Relaxed surfaces of PtAg3 (Pm-3m)

Miller indices refer to the conventional cell with roughly a = 4.1 Å. A slab's termination, or an adsorbate's site, needn't be the most stable one. Unless it was free, the lattice is the bulk crystal's, which may come from another functional.

A (111) slab (12 Ag and 4 Pt atoms), relaxed in RPBE:
16
Lattice="5.8514 0 0 2.9257 5.0675 0 0 0 21.5665" pbc="T T F"
Ag 4.397 2.539 7.168
Ag 7.306 2.539 7.168
Ag 5.851 5.058 7.168
Pt 0 0 7.33
Ag 1.478 0.853 9.6
Ag 4.373 0.853 9.6
Ag 2.926 3.361 9.6
Pt 5.851 3.378 9.586
Pt 2.926 1.689 11.981
Ag 5.851 1.707 11.967
Ag 4.404 4.214 11.967
Ag 7.299 4.214 11.967
Pt 0 0 14.237
Ag 2.926 0.01 14.399
Ag 1.471 2.529 14.399
Ag 4.38 2.529 14.399

A (111) slab with O added as an adsorbate (12 Ag, 1 O and 4 Pt atoms), relaxed in RPBE with the first 8 atoms held:
17
Lattice="5.8514 0 0 2.9257 5.0675 0 0 0 21.5665" pbc="T T F"
Ag 4.397 2.539 5.918
Ag 7.306 2.539 5.918
Ag 5.851 5.058 5.918
Pt 0 0 6.08
Ag 1.478 0.853 8.35
Ag 4.373 0.853 8.35
Ag 2.926 3.361 8.35
Pt 5.851 3.378 8.336
Pt 2.926 1.656 10.711
Ag 4.386 4.188 10.724
Ag 7.316 4.188 10.724
Ag 5.851 1.688 10.757
Pt 5.851 0.01 13.087
Ag 5.851 5.008 13.077
Ag 1.426 2.397 13.197
Ag 4.426 2.397 13.197
O 2.926 3.6 14.339

A (111) slab with O added as an adsorbate (12 Ag, 1 O and 4 Pt atoms), relaxed in RPBE with the first 8 atoms held:
17
Lattice="5.8514 0 0 2.9257 5.0675 0 0 0 21.5665" pbc="T T F"
Ag 4.397 2.539 5.918
Ag 7.306 2.539 5.918
Ag 5.851 5.058 5.918
Pt 0 0 6.08
Ag 1.478 0.853 8.35
Ag 4.373 0.853 8.35
Ag 2.926 3.361 8.35
Pt 5.851 3.378 8.336
Pt 2.947 1.677 10.736
Ag 5.837 1.705 10.718
Ag 4.39 4.222 10.734
Ag 7.293 4.228 10.718
Pt 5.803 0.028 13.084
Ag 1.517 2.502 13.091
Ag 4.441 2.445 13.205
Ag 5.955 5.066 13.205
O 4.149 4.361 14.34

A (111) slab with O added as an adsorbate (12 Ag, 1 O and 4 Pt atoms), relaxed in RPBE with the first 8 atoms held:
17
Lattice="5.8514 0 0 2.9257 5.0675 0 0 0 21.5665" pbc="T T F"
Ag 4.397 2.539 5.918
Ag 7.306 2.539 5.918
Ag 5.851 5.058 5.918
Pt 0 0 6.08
Ag 1.478 0.853 8.35
Ag 4.373 0.853 8.35
Ag 2.926 3.361 8.35
Pt 5.851 3.378 8.336
Pt 2.926 1.689 10.714
Ag 5.851 1.681 10.74
Ag 4.382 4.227 10.74
Ag 7.321 4.227 10.74
Ag 2.926 0.017 13.125
Ag 1.477 2.525 13.125
Ag 4.374 2.525 13.125
Pt 0 0 13.216
O 0 0 15.04

A (111) slab with CO added as an adsorbate (12 Ag, 1 C, 1 O and 4 Pt atoms), relaxed in RPBE with the first 8 atoms held:
18
Lattice="5.8514 0 0 2.9257 5.0675 0 0 0 21.5665" pbc="T T F"
Ag 4.397 2.539 5.918
Ag 7.306 2.539 5.918
Ag 5.851 5.058 5.918
Pt 0 0 6.08
Ag 1.478 0.853 8.35
Ag 4.373 0.853 8.35
Ag 2.926 3.361 8.35
Pt 5.851 3.378 8.336
Pt 2.926 1.689 10.735
Ag 5.852 1.681 10.733
Ag 4.383 4.226 10.733
Ag 7.321 4.226 10.733
Ag 2.926 0.01 13.123
Ag 1.473 2.527 13.123
Ag 4.379 2.527 13.123
Pt 2.926 5.066 13.196
C 2.927 5.064 15.059
O 2.927 5.061 16.22

A (111) slab with H added as an adsorbate (12 Ag, 1 H and 4 Pt atoms), relaxed in RPBE with the first 8 atoms held:
17
Lattice="5.8514 0 0 2.9257 5.0675 0 0 0 21.5665" pbc="T T F"
Ag 4.397 2.539 5.918
Ag 7.306 2.539 5.918
Ag 5.851 5.058 5.918
Pt 0 0 6.08
Ag 1.478 0.853 8.35
Ag 4.373 0.853 8.35
Ag 2.926 3.361 8.35
Pt 5.851 3.378 8.336
Ag 7.299 4.214 10.742
Pt 2.914 1.683 10.766
Ag 5.85 1.705 10.751
Ag 4.401 4.214 10.751
Pt 8.764 5.06 13.104
Ag 2.918 0.004 13.214
Ag 1.463 2.525 13.214
Ag 4.374 2.526 13.215
H 8.448 4.877 14.63

A (111) slab with S added as an adsorbate (12 Ag, 4 Pt and 1 S atoms), relaxed in RPBE with the first 8 atoms held:
17
Lattice="5.8514 0 0 2.9257 5.0675 0 0 0 21.5665" pbc="T T F"
Ag 4.397 2.539 5.918
Ag 7.306 2.539 5.918
Ag 5.851 5.058 5.918
Pt 0 0 6.08
Ag 1.478 0.853 8.35
Ag 4.373 0.853 8.35
Ag 2.926 3.361 8.35
Pt 5.851 3.378 8.336
Pt 2.895 1.707 10.732
Ag 5.827 1.701 10.721
Ag 4.398 4.218 10.744
Ag 7.291 4.238 10.721
Ag 7.247 2.573 13.104
Pt 2.942 5.058 13.057
Ag 2.803 0.047 13.213
Ag 4.286 2.616 13.213
S 4.638 0.701 14.781

A (111) slab with S added as an adsorbate (12 Ag, 4 Pt and 1 S atoms), relaxed in RPBE with the first 8 atoms held:
17
Lattice="5.8514 0 0 2.9257 5.0675 0 0 0 21.5665" pbc="T T F"
Ag 4.397 2.539 5.918
Ag 7.306 2.539 5.918
Ag 5.851 5.058 5.918
Pt 0 0 6.08
Ag 1.478 0.853 8.35
Ag 4.373 0.853 8.35
Ag 2.926 3.361 8.35
Pt 5.851 3.378 8.336
Ag 5.86 1.71 10.718
Ag 4.411 4.22 10.718
Ag 7.315 4.223 10.74
Pt 2.891 1.669 10.755
Pt 0.066 0.038 13.061
Ag 4.338 2.504 13.129
Ag 7.276 2.475 13.219
Ag 5.781 5.063 13.219
S 7.618 4.398 14.796

A (111) slab with S added as an adsorbate (12 Ag, 4 Pt and 1 S atoms), relaxed in RPBE with the first 8 atoms held:
17
Lattice="5.8514 0 0 2.9257 5.0675 0 0 0 21.5665" pbc="T T F"
Ag 4.397 2.539 5.918
Ag 7.306 2.539 5.918
Ag 5.851 5.058 5.918
Pt 0 0 6.08
Ag 1.478 0.853 8.35
Ag 4.373 0.853 8.35
Ag 2.926 3.361 8.35
Pt 5.851 3.378 8.336
Pt 2.926 1.689 10.739
Ag 5.851 1.693 10.731
Ag 4.392 4.221 10.731
Ag 7.311 4.221 10.731
Pt 0 0 13.09
Ag 2.926 0.016 13.175
Ag 1.477 2.526 13.175
Ag 4.374 2.526 13.175
S 0 0 15.253
